Relaxed structures from a DFT study of these cases:
- an O vacancy with added N near the interface of amorphous Al2O3 on amorphous InGa3Zn2O8
- an O vacancy near the interface of amorphous Al2O3 on amorphous InGa3Zn2O8

They can include metastable forms and reference structures, such as a clean host or a free molecule. Learned potentials proposed many of the starting structures, and made any amorphous part.

A periodic cell (Al52Ga30In10NO157Zn20, charge +1), relaxed in r2SCAN:
270
Lattice="11 0 0 0 11 0 0 0 25.3497" pbc="T T T"
Ga 8.393 3.849 0.187
O 7.872 9.386 0.244
O 0.31 9.9 0.256
In 2.55 3.913 0.417
Zn 7.553 0.346 0.685
Zn 3.626 0.718 0.68
O 5.7 7.19 0.834
Ga 9.612 9.088 0.894
Ga 5.58 5.204 0.969
Ga 3.437 7.331 0.995
O 5.821 3.188 1.21
O 8.985 5.394 1.155
O 3.723 5.475 1.153
In 10.998 6.18 1.222
O 1.529 7.723 1.19
O 9.061 2.739 1.535
Zn 0.014 2.869 1.642
O 0.448 0.984 1.712
O 3.034 2.328 1.701
O 3.346 10.127 1.719
Zn 1.498 9.715 1.852
O 9.052 10.539 2.123
O 6.369 0.431 2.229
O 0.807 4.475 2.339
O 9.899 7.789 2.301
Ga 6.092 2.168 2.674
Zn 8.346 6.389 2.726
O 6.059 5.459 2.813
O 3.958 7.821 2.764
Ga 10.38 0.373 3.084
O 7.33 7.978 3.117
Zn 8.83 3.644 3.155
Ga 5.676 7.27 3.201
Ga 3.909 9.903 3.432
In 7.373 9.997 3.416
Ga 2.892 2.065 3.484
O 0.454 9.838 3.578
O 4.705 2.623 3.934
O 0.991 6.746 3.867
Ga 10.748 8.096 3.918
O 7.342 2.578 3.992
Zn 4.827 4.683 4.03
O 2.936 0.389 4.135
Ga 1.269 4.863 4.089
O 10.06 1.816 4.212
O 8.886 5.19 4.207
Zn 2.818 7.191 4.287
O 5.502 9.814 4.34
O 1.785 2.988 4.599
O 3.123 5.275 4.775
O 3.068 8.941 5.023
O 8.642 10.677 4.96
O 5.319 7.191 5.104
Zn 1.688 10.345 5.105
Ga 8.357 1.514 5.162
O 10.102 8.035 5.609
Ga 5.5 2.535 5.656
Zn 10.839 2.843 5.736
O 5.887 4.38 5.779
O 0.491 4.715 5.822
Ga 4.817 8.888 5.881
In 7.932 4.75 6.005
O 6.721 1.263 6.202
O 8.912 2.815 6.448
Zn 4.591 6.138 6.478
In 2.438 3.92 6.553
Zn 10.654 6.328 6.553
In 9.139 9.546 6.692
O 0.625 10.279 6.665
O 4.027 2.46 6.774
O 4.6 10.479 6.944
O 7.089 9.161 7.142
O 8.929 5.925 7.337
O 0.967 2.514 7.439
O 1.323 6.956 7.419
Ga 6.363 10.84 7.412
O 4.457 7.97 7.565
Zn 1.425 0.643 7.706
Ga 0.903 8.695 7.679
O 3.691 5.1 7.781
O 8.788 0.194 8.105
Ga 4.355 1.786 8.446
In 8.013 2.186 8.381
O 7.039 4.068 8.419
O 10.194 8.82 8.425
Ga 3.889 9.706 8.542
O 6.092 1.187 8.732
O 3.049 0.598 8.807
In 6.307 7.952 8.813
Ga 5.286 4.582 8.85
Zn 2.624 6.765 8.89
O 2.167 9.21 8.871
Zn 8.769 5.092 9.057
Ga 0.321 2.764 9.202
O 9.567 3.246 9.458
O 0.231 0.874 9.616
O 5.461 9.757 9.562
O 4.391 3.16 9.68
N 5.567 6.176 9.719
O 1.53 4.005 9.841
Ga 9.562 10.954 9.828
Ga 9.64 7.957 9.944
O 4.21 6.716 10.101
O 7.859 7.775 10.117
O 9.902 6.165 10.241
Zn 1.863 10.966 10.308
O 8.177 1.038 10.547
Zn 6.253 0.26 10.587
O 1.64 7.043 10.667
Ga 2.977 3.359 10.86
O 9.979 9.53 11.003
In 0.531 5.39 11.239
O 2.906 9.789 11.334
O 2.353 1.728 11.452
Zn 7.72 6.383 11.585
In 9.08 2.612 11.701
Ga 4.378 6.412 11.921
Ga 2.066 8.311 11.945
O 3.523 4.68 12.041
O 5.256 1.034 12.058
O 10.907 3.543 12.076
O 8.112 4.507 12.073
O 6.032 6.946 12.443
Zn 3.62 0.15 12.511
O 10.234 1.045 12.788
Ga 1.014 1.515 12.772
Ga 9.827 9.147 12.876
O 3.37 7.497 13.033
O 8.485 7.872 12.96
O 0.573 8.376 13.104
O 0.576 5.666 13.333
Ga 6.136 1.877 13.407
O 1.927 0.055 13.496
O 7.981 2.123 13.588
Ga 6.746 8.268 13.569
O 5.947 3.694 13.657
Zn 4.064 4.118 13.78
Al 7.774 4.154 13.788
O 6.543 10.067 13.78
Al 0.114 4.066 13.884
O 1.346 2.784 14.006
Al 0.663 7.077 14.334
O 9.679 10.053 14.471
Ga 9.403 0.955 14.577
O 9.471 4.024 14.575
O 7.464 5.644 14.782
Al 3.7 7.532 14.865
O 4.174 5.725 14.998
O 5.485 1.384 15.118
O 5.744 7.642 15.102
O 3.364 9.336 15.107
Al 1.99 10.486 15.136
O 2.061 6.83 15.321
Al 6.453 10.868 15.32
O 10.31 7.3 15.398
O 3.28 3.442 15.512
Al 5.849 5.817 15.62
Al 8.738 6.523 15.744
Al 1.475 2.515 15.797
O 0.806 4.303 15.821
O 8.04 0.409 15.912
O 10.531 1.927 15.853
Al 2.512 5.146 15.851
O 2.301 0.963 16.044
Al 9.942 9.023 15.98
O 0.68 9.677 16.048
O 8.244 8.254 16.083
Al 4.791 2.72 16.173
Al 9.803 3.578 16.371
O 5.818 4.153 16.477
O 5.741 9.835 16.532
Al 6.585 8.241 16.743
Al 4.076 9.392 16.745
O 9.01 5.199 16.927
O 8.119 2.893 16.963
O 4.069 7.668 17.001
O 6.714 6.395 17.176
Al 7.339 4.444 17.364
Al 8.021 1.233 17.482
O 2.627 5.308 17.596
O 4.363 1.969 17.67
O 2.938 10.221 17.676
O 1.602 2.592 17.756
Al 1.185 9.647 17.773
Al 2.739 1.05 17.914
Al 2.909 6.985 18.139
O 10.242 9.143 18.104
O 10.381 3.49 18.184
O 1.458 7.979 18.235
O 6.597 0.643 18.337
Al 1.27 4.349 18.358
O 9.427 0.843 18.487
Al 10.989 1.831 18.541
O 6.913 8.562 18.467
O 0.963 0.24 18.583
O 0.201 5.744 18.601
Al 9.536 5.074 18.944
Al 7.322 6.861 18.928
Al 10.821 7.455 18.953
O 7.578 4.801 19.086
O 9.069 6.884 19.074
Al 5.198 1.586 19.217
Al 9.531 10.274 19.35
Al 6.456 10.093 19.378
O 3.459 0.967 19.683
O 4.811 9.376 19.661
O 3.539 6.814 19.76
O 6.029 2.938 20.135
O 1.997 4.251 20.061
O 6.043 6.466 20.097
O 8.036 10.091 20.233
O 0.559 1.924 20.25
Al 1.081 0.173 20.473
Al 6.232 4.726 20.526
O 5.786 0.487 20.628
Al 4.99 7.852 20.634
O 2.197 9.757 20.598
O 9.865 4.712 20.669
O 0.259 7.519 20.676
Al 3.872 10.501 20.678
Al 3.033 5.515 20.817
O 10.528 10.352 20.772
Al 1.42 3.041 21.24
O 4.462 4.643 21.417
Al 6.65 1.838 21.473
Al 0.128 5.839 21.522
Al 1.817 8.158 21.522
O 6.324 8.587 21.651
O 1.881 6.266 21.914
O 3.682 8.179 21.89
Al 7.695 9.569 21.896
O 8.335 2.349 21.952
O 7.273 4.894 22.035
Al 8.954 4.212 22.13
O 1.109 0.419 22.277
O 2.793 2.456 22.255
O 0.531 4.006 22.376
O 4.02 10.924 22.496
Al 10.723 10.183 22.582
Al 4.228 3.411 22.669
O 9.193 9.061 22.718
O 5.716 2.47 22.848
O 9.876 6.032 22.773
O 7.204 0.098 22.861
Al 2.59 0.829 23.039
O 0.915 8.837 23.03
Al 8.542 1.362 23.438
Al 6.671 5.774 23.46
O 5.1 6.402 23.539
Al 9.338 7.476 23.54
Al 4.31 7.923 23.485
Al 5.48 10.797 23.54
O 10.044 0.484 23.871
O 9.355 3.75 23.912
Al 0.118 3.985 24.046
O 7.678 7.116 24.063
O 5.467 9.144 24.187
O 4.128 3.49 24.434
O 2.979 8.027 24.643
O 2.197 0.561 24.699
O 7.606 1.94 24.845
Al 5.784 2.605 24.764
O 6.724 4.57 24.827
Al 1.15 8.392 24.766
O 5.22 0.866 24.922
O 0.612 2.61 25.05
O 0.999 5.175 24.994
O 10.358 7.703 24.983
Al 6.67 8.192 25.09
Al 0.479 0.758 25.192

A periodic cell (Al52Ga30In10NO157Zn20, charge +1), relaxed in r2SCAN:
270
Lattice="11 0 0 0 11 0 0 0 25.3497" pbc="T T T"
Ga 8.393 3.848 0.191
O 7.893 9.356 0.249
O 0.333 9.89 0.293
In 2.559 3.893 0.431
Zn 7.567 0.31 0.658
Zn 3.642 0.638 0.687
O 5.641 7.192 0.759
Ga 9.635 9.071 0.909
Ga 5.582 5.226 0.964
Ga 3.494 7.337 1.039
O 8.995 5.415 1.091
O 5.837 3.172 1.22
O 3.726 5.453 1.187
In 0.014 6.169 1.188
O 1.558 7.699 1.201
O 9.048 2.754 1.555
O 0.448 0.99 1.749
O 3.057 2.277 1.681
Zn 10.991 2.871 1.661
O 3.368 10.059 1.753
Zn 1.516 9.652 1.898
O 9.059 10.521 2.136
O 6.322 0.327 2.155
O 0.837 4.478 2.308
O 9.917 7.758 2.303
Ga 6.054 2.056 2.623
Zn 8.339 6.365 2.668
O 6.056 5.482 2.812
O 3.984 7.783 2.855
Ga 10.387 0.346 3.111
O 7.325 7.938 3.146
Zn 8.743 3.557 3.22
Ga 5.68 7.247 3.392
In 7.362 9.971 3.399
Ga 2.855 1.981 3.455
Ga 3.921 9.826 3.487
O 0.451 9.8 3.602
O 4.687 2.51 3.901
Zn 4.804 4.539 3.882
O 1.06 6.756 3.929
Ga 10.757 8.049 3.932
O 7.307 2.38 3.958
Ga 1.334 4.854 4.044
O 2.917 0.32 4.137
O 10.035 1.778 4.249
O 8.863 5.171 4.159
O 5.524 9.777 4.386
Zn 2.883 7.161 4.482
O 1.777 2.947 4.554
O 3.18 5.201 4.732
O 8.609 10.625 4.978
O 3.123 8.935 5.146
Zn 1.688 10.286 5.144
Ga 8.345 1.459 5.22
O 5.307 7.201 5.261
Ga 5.545 2.446 5.598
O 6.007 4.261 5.583
O 10.035 7.962 5.597
Zn 10.838 2.87 5.708
O 0.577 4.714 5.782
In 7.998 4.932 6.021
Ga 4.898 8.921 6.022
O 6.754 1.27 6.343
O 8.889 2.867 6.409
Zn 4.967 5.77 6.442
In 2.463 3.916 6.519
Zn 10.813 6.333 6.562
In 8.989 9.428 6.662
O 0.559 10.323 6.658
O 4.074 2.53 6.755
O 4.681 10.532 7.038
O 6.948 9.043 7.137
O 0.941 2.525 7.418
O 9.271 5.671 7.419
O 1.382 7.104 7.403
Zn 1.425 0.656 7.705
O 6.596 5.828 7.692
Ga 0.829 8.782 7.721
Ga 6.454 10.81 7.7
O 3.682 5.167 7.782
O 4.303 8.063 7.835
O 8.491 0.152 8.133
In 7.87 2.421 8.249
Ga 4.366 1.902 8.445
O 10.077 8.836 8.408
N 6.838 4.603 8.642
Ga 3.862 9.838 8.614
Zn 2.836 6.864 8.729
O 3.064 0.712 8.829
O 6.09 1.381 8.842
In 6.15 7.81 8.856
O 2.047 9.449 8.889
Ga 0.201 2.787 9.138
Ga 5.012 4.767 9.137
Zn 8.709 5.271 9.215
O 9.443 3.25 9.459
O 5.599 9.87 9.517
O 0.112 0.89 9.574
Ga 9.429 0.01 9.796
O 4.277 3.203 9.768
O 1.462 3.962 9.817
Ga 9.504 7.976 9.928
O 4.74 6.377 10.001
O 7.774 7.372 9.98
Zn 1.802 0.008 10.284
O 10.026 6.28 10.339
O 2.043 6.953 10.63
Zn 6.265 0.368 10.66
O 8.141 1.039 10.667
Ga 2.843 3.304 10.91
O 9.777 9.535 10.966
In 0.669 5.438 11.205
O 2.959 9.822 11.273
O 2.274 1.662 11.473
In 9.096 2.623 11.696
Zn 7.796 6.343 11.751
Ga 4.349 6.395 11.826
Ga 2.142 8.331 11.891
O 3.443 4.671 12.038
O 5.209 1.08 12.107
O 10.905 3.587 12.051
O 8.099 4.478 12.104
O 6.019 6.956 12.384
Zn 3.605 0.148 12.525
O 10.214 1.042 12.808
Ga 0.991 1.451 12.828
Ga 9.812 9.154 12.842
O 8.454 7.885 12.932
O 3.427 7.517 12.999
O 0.573 8.344 12.967
O 0.656 5.661 13.298
Ga 6.129 1.89 13.443
Ga 6.701 8.275 13.543
O 1.915 10.986 13.507
O 7.976 2.139 13.627
O 5.936 3.706 13.673
Al 0.129 4.073 13.841
Zn 4.056 4.137 13.767
Al 7.783 4.118 13.82
O 6.534 10.073 13.776
O 1.35 2.773 13.991
Al 0.693 7.09 14.269
O 9.692 10.037 14.448
Ga 9.398 0.953 14.59
O 9.498 4.044 14.568
O 7.473 5.638 14.772
Al 3.727 7.533 14.849
O 4.18 5.728 14.995
O 5.493 1.382 15.147
O 5.757 7.636 15.091
O 3.398 9.332 15.108
Al 2.02 10.473 15.167
O 2.073 6.852 15.285
O 10.321 7.299 15.315
Al 6.457 10.863 15.327
O 3.282 3.449 15.506
Al 5.857 5.811 15.62
Al 8.764 6.509 15.718
O 10.541 1.927 15.847
Al 1.489 2.527 15.79
O 0.817 4.31 15.803
Al 2.51 5.162 15.84
O 8.053 0.391 15.915
O 2.314 0.973 16.032
Al 9.959 9.008 15.951
O 0.69 9.661 16.045
O 8.275 8.234 16.085
Al 4.79 2.728 16.181
Al 9.828 3.585 16.362
O 5.829 4.152 16.478
O 5.761 9.816 16.534
Al 6.616 8.23 16.747
Al 4.098 9.375 16.759
O 8.134 2.891 16.946
O 9.025 5.202 16.916
O 4.082 7.654 17.003
O 6.722 6.391 17.174
Al 7.356 4.443 17.361
Al 8.028 1.233 17.482
O 2.629 5.312 17.586
O 2.937 10.22 17.648
O 4.366 1.976 17.677
O 1.611 2.596 17.749
Al 1.186 9.638 17.779
Al 2.746 1.05 17.913
Al 2.923 6.98 18.146
O 10.263 9.138 18.113
O 10.392 3.492 18.178
O 1.473 7.973 18.241
O 6.604 0.636 18.334
Al 1.282 4.35 18.362
O 9.44 0.844 18.479
Al -0.001 1.832 18.536
O 6.931 8.554 18.471
O 0.974 0.24 18.576
O 0.211 5.744 18.597
Al 9.549 5.072 18.949
Al 7.335 6.852 18.935
Al 10.833 7.452 18.966
O 7.595 4.795 19.081
O 9.081 6.88 19.081
Al 5.209 1.577 19.219
Al 9.548 10.277 19.348
Al 6.465 10.081 19.391
O 4.808 9.366 19.641
O 3.465 0.955 19.678
O 3.551 6.804 19.766
O 6.051 2.923 20.134
O 2.004 4.249 20.063
O 6.053 6.453 20.098
O 0.571 1.923 20.244
O 8.054 10.105 20.228
Al 1.092 0.173 20.473
Al 6.241 4.711 20.529
O 5.792 0.473 20.626
Al 5 7.846 20.631
O 2.199 9.751 20.591
O 9.881 4.709 20.67
O 0.271 7.51 20.688
Al 3.876 10.487 20.675
Al 3.046 5.507 20.825
O 10.54 10.35 20.774
Al 1.43 3.034 21.242
O 4.472 4.619 21.404
Al 6.668 1.82 21.478
Al 0.141 5.83 21.537
Al 1.828 8.156 21.53
O 6.346 8.606 21.606
O 8.353 2.343 21.946
O 1.897 6.259 21.924
O 3.693 8.191 21.889
Al 7.717 9.576 21.89
O 7.288 4.88 22.034
Al 8.97 4.201 22.13
O 1.118 0.423 22.275
O 2.801 2.453 22.262
O 0.533 3.991 22.378
O 4.023 10.924 22.487
Al 10.738 10.183 22.59
Al 4.239 3.403 22.672
O 9.208 9.055 22.718
O 5.727 2.461 22.848
O 9.883 6.018 22.783
O 7.219 0.106 22.85
Al 2.597 0.824 23.047
O 0.938 8.842 23.041
Al 8.569 1.379 23.447
Al 6.679 5.766 23.451
O 5.107 6.393 23.468
Al 9.348 7.47 23.545
Al 4.315 7.913 23.488
Al 5.489 10.802 23.52
O 10.057 0.473 23.886
O 9.362 3.711 23.912
Al 0.127 3.955 24.051
O 7.681 7.111 24.053
O 5.489 9.144 24.153
O 4.138 3.49 24.436
O 2.204 0.536 24.705
O 3.004 8.021 24.663
Al 5.784 2.596 24.769
O 6.721 4.57 24.83
Al 1.183 8.392 24.779
O 5.213 0.858 24.907
O 7.61 1.926 24.851
O 1.017 5.153 24.975
O 10.382 7.704 24.978
O 0.616 2.59 25.071
Al 6.672 8.191 25.074
Al 0.495 0.743 25.227

A periodic cell (Al52Ga30In10NO157Zn20, charge +3), relaxed in HSE06:
270
Lattice="11 0 0 0 11 0 0 0 25.3497" pbc="T T T"
Ga 8.418 3.816 0.14
In 2.575 3.841 0.331
O 7.831 9.367 0.281
O 0.365 9.89 0.294
Zn 7.223 0.267 0.536
Zn 3.667 0.657 0.7
O 5.616 7.145 0.704
Ga 5.685 5.232 0.932
Ga 9.615 9.111 0.889
Ga 3.526 7.291 1.028
O 8.985 5.394 1.066
In 10.994 6.177 1.149
O 5.865 3.2 1.2
O 1.585 7.672 1.216
O 3.758 5.339 1.299
O 9.096 2.745 1.505
Zn 0.036 2.893 1.597
O 0.475 1.013 1.714
O 3.087 2.337 1.722
O 3.398 10.119 1.839
Zn 1.557 9.631 1.875
O 9.097 10.448 2.198
O 6.362 0.447 2.278
O 0.757 4.525 2.342
O 9.922 7.766 2.27
Zn 8.358 6.405 2.612
Ga 6.1 2.193 2.68
O 6.01 5.447 2.841
O 4.014 7.731 2.83
Ga 10.412 0.365 3.053
Zn 8.82 3.591 3.122
O 7.302 7.936 3.089
Zn 4.257 4.621 3.179
Ga 5.697 7.21 3.44
In 7.379 9.961 3.381
Ga 2.879 2.01 3.495
O 0.494 9.83 3.591
Ga 3.982 9.911 3.55
O 4.685 2.726 3.899
Ga 10.695 8.132 3.9
O 7.304 2.613 4.047
O 0.95 6.79 4.028
Ga 1.185 4.898 4.073
O 8.965 5.193 4.081
O 3 0.391 4.239
O 10.002 1.754 4.229
Zn 2.782 7.237 4.319
O 5.568 9.736 4.425
O 1.745 2.982 4.55
O 3.138 5.26 4.666
O 8.507 10.644 5.027
O 3.156 8.926 5.116
Zn 1.722 10.278 5.125
Ga 8.307 1.477 5.189
O 5.414 7.204 5.306
Ga 5.554 2.659 5.587
O 9.957 8.044 5.557
Zn 10.826 2.789 5.705
O 0.474 4.697 5.807
In 8.109 4.784 5.86
O 6.122 4.345 6.147
Zn 4.691 5.69 6.09
Ga 4.894 8.867 6.061
O 6.675 1.322 6.238
Zn 10.724 6.406 6.442
O 8.896 2.814 6.451
In 2.372 3.866 6.477
O 0.603 10.322 6.643
O 4.051 2.583 6.731
In 8.91 9.43 6.681
O 4.605 10.506 7.039
O 6.896 9.109 7.25
O 9.043 5.85 7.296
O 0.948 2.523 7.423
O 1.227 7.117 7.449
Ga 6.385 10.9 7.471
O 3.539 5.247 7.616
Zn 1.39 0.656 7.701
Ga 0.766 8.824 7.742
O 4.335 8.059 7.882
O 8.545 0.179 8.093
Ga 4.323 1.83 8.372
In 7.998 2.237 8.35
O 10.031 8.952 8.44
Ga 3.825 9.843 8.646
Zn 2.745 7.018 8.7
O 3.01 0.674 8.808
O 6.045 1.288 8.761
N 6.651 4.142 8.772
O 2.047 9.335 8.933
Ga 4.705 4.75 8.956
Zn 9.373 5.258 9.05
In 6.065 7.989 9.133
Ga 0.299 2.764 9.188
O 9.565 3.323 9.36
O 7.274 4.974 9.373
O 0.137 0.882 9.556
O 4.185 3.16 9.67
O 5.391 9.861 9.736
Ga 9.459 0.005 9.777
O 1.504 3.981 9.854
O 4.839 6.279 9.914
O 7.799 7.423 9.972
Ga 9.498 8.047 9.96
O 10.305 6.437 10.226
Zn 1.799 10.997 10.319
O 8.171 1.197 10.506
Zn 6.212 0.437 10.633
O 2.309 6.918 10.748
Ga 2.859 3.256 10.951
O 9.736 9.591 11.004
In 0.782 5.468 11.277
O 2.914 9.835 11.331
O 2.234 1.644 11.486
Ga 4.189 6.441 11.726
Zn 7.659 6.371 11.748
In 9.108 2.669 11.751
O 10.887 3.667 12.042
O 3.452 4.646 12.021
Ga 2.144 8.37 12.011
O 5.196 1.148 12.103
O 8.095 4.53 12.102
O 5.887 7.105 12.234
Zn 3.641 0.127 12.572
O 10.212 1.085 12.813
Ga 1.002 1.412 12.89
O 8.362 7.923 12.9
Ga 9.759 9.132 12.883
O 0.522 8.31 12.964
O 3.393 7.511 13.079
O 0.709 5.664 13.336
Ga 6.12 1.931 13.458
Ga 6.6 8.32 13.503
O 7.969 2.158 13.592
O 1.935 10.971 13.554
O 5.95 3.745 13.674
Zn 4.082 4.199 13.781
Al 7.782 4.158 13.822
O 6.464 10.116 13.766
Al 0.128 4.083 13.861
O 1.34 2.78 13.991
Al 0.69 7.091 14.312
O 9.691 10.056 14.456
Ga 9.387 0.974 14.601
O 9.489 4.049 14.56
O 7.468 5.671 14.767
Al 3.716 7.54 14.914
O 4.173 5.743 15.035
O 5.479 1.414 15.145
O 5.754 7.649 15.079
O 3.402 9.344 15.137
Al 2.031 10.48 15.225
O 2.056 6.862 15.34
O 10.29 7.315 15.304
Al 6.432 10.888 15.329
O 3.275 3.467 15.505
Al 5.859 5.828 15.632
Al 8.734 6.537 15.748
O 10.533 1.942 15.837
Al 1.482 2.544 15.799
O 0.805 4.315 15.803
O 8.031 0.423 15.898
Al 2.503 5.165 15.86
O 2.308 0.997 16.048
Al 9.958 9.022 15.962
O 8.28 8.269 16.104
O 0.683 9.664 16.062
Al 4.777 2.753 16.196
Al 9.827 3.595 16.366
O 5.834 4.169 16.483
O 5.759 9.83 16.537
Al 6.621 8.254 16.747
Al 4.102 9.386 16.787
O 9.025 5.209 16.912
O 8.139 2.9 16.95
O 4.079 7.661 17.002
O 6.743 6.414 17.161
Al 7.364 4.446 17.358
Al 8.028 1.242 17.48
O 2.622 5.316 17.6
O 2.92 10.234 17.643
O 4.364 1.988 17.685
O 1.602 2.606 17.758
Al 1.175 9.642 17.8
Al 2.742 1.065 17.922
Al 2.919 6.984 18.148
O 10.272 9.144 18.131
O 10.392 3.504 18.183
O 6.609 0.644 18.337
O 1.475 7.981 18.264
Al 1.279 4.356 18.373
O 9.442 0.85 18.473
Al -0.001 1.843 18.545
O 6.92 8.56 18.476
O 0.971 0.248 18.591
O 0.214 5.749 18.623
Al 7.341 6.864 18.93
Al 9.551 5.082 18.952
Al 10.834 7.459 18.981
O 7.591 4.809 19.075
O 9.084 6.883 19.077
Al 5.214 1.578 19.218
Al 6.472 10.091 19.395
Al 9.559 10.292 19.351
O 4.812 9.381 19.637
O 3.478 0.956 19.68
O 3.576 6.811 19.757
O 6.056 2.931 20.131
O 2.028 4.253 20.058
O 6.076 6.471 20.114
O 8.064 10.1 20.223
O 0.578 1.93 20.253
Al 1.088 0.181 20.481
Al 6.254 4.722 20.511
O 5.813 0.482 20.633
Al 5.01 7.86 20.623
O 2.194 9.76 20.599
O 9.88 4.716 20.677
O 0.263 7.518 20.703
Al 3.868 10.485 20.667
Al 3.063 5.516 20.812
O 10.538 10.366 20.787
Al 1.455 3.043 21.227
O 4.487 4.623 21.399
Al 6.683 1.835 21.454
Al 0.155 5.83 21.529
Al 1.829 8.156 21.522
O 6.333 8.641 21.623
O 8.362 2.329 21.943
O 1.912 6.271 21.903
O 3.695 8.202 21.88
Al 7.734 9.575 21.881
O 7.303 4.868 22.02
Al 8.973 4.171 22.109
O 1.122 0.42 22.29
O 2.812 2.451 22.259
O 0.575 4.013 22.358
O 4.029 10.932 22.483
Al 4.261 3.386 22.633
Al 10.75 10.176 22.588
O 9.22 9.053 22.718
O 5.732 2.428 22.84
O 9.931 6.008 22.815
O 7.248 0.085 22.873
Al 2.605 0.825 23.034
O 0.951 8.838 23.05
Al 8.583 1.365 23.444
Al 6.698 5.776 23.413
O 5.131 6.405 23.457
Al 9.372 7.469 23.53
Al 4.315 7.911 23.471
Al 5.507 10.787 23.467
O 10.078 0.472 23.895
O 9.396 3.691 23.883
Al 0.146 3.987 24.014
O 7.699 7.115 24.038
O 5.468 9.149 24.159
O 4.171 3.476 24.41
O 2.251 0.564 24.711
Al 5.825 2.609 24.732
O 3.016 7.973 24.674
O 7.616 1.953 24.828
O 6.747 4.569 24.79
Al 1.192 8.384 24.777
O 5.307 0.815 24.937
O 0.675 2.611 25.029
O 1.047 5.146 24.988
O 10.38 7.725 24.984
Al 6.66 8.174 25.037
Al 0.518 0.743 25.194
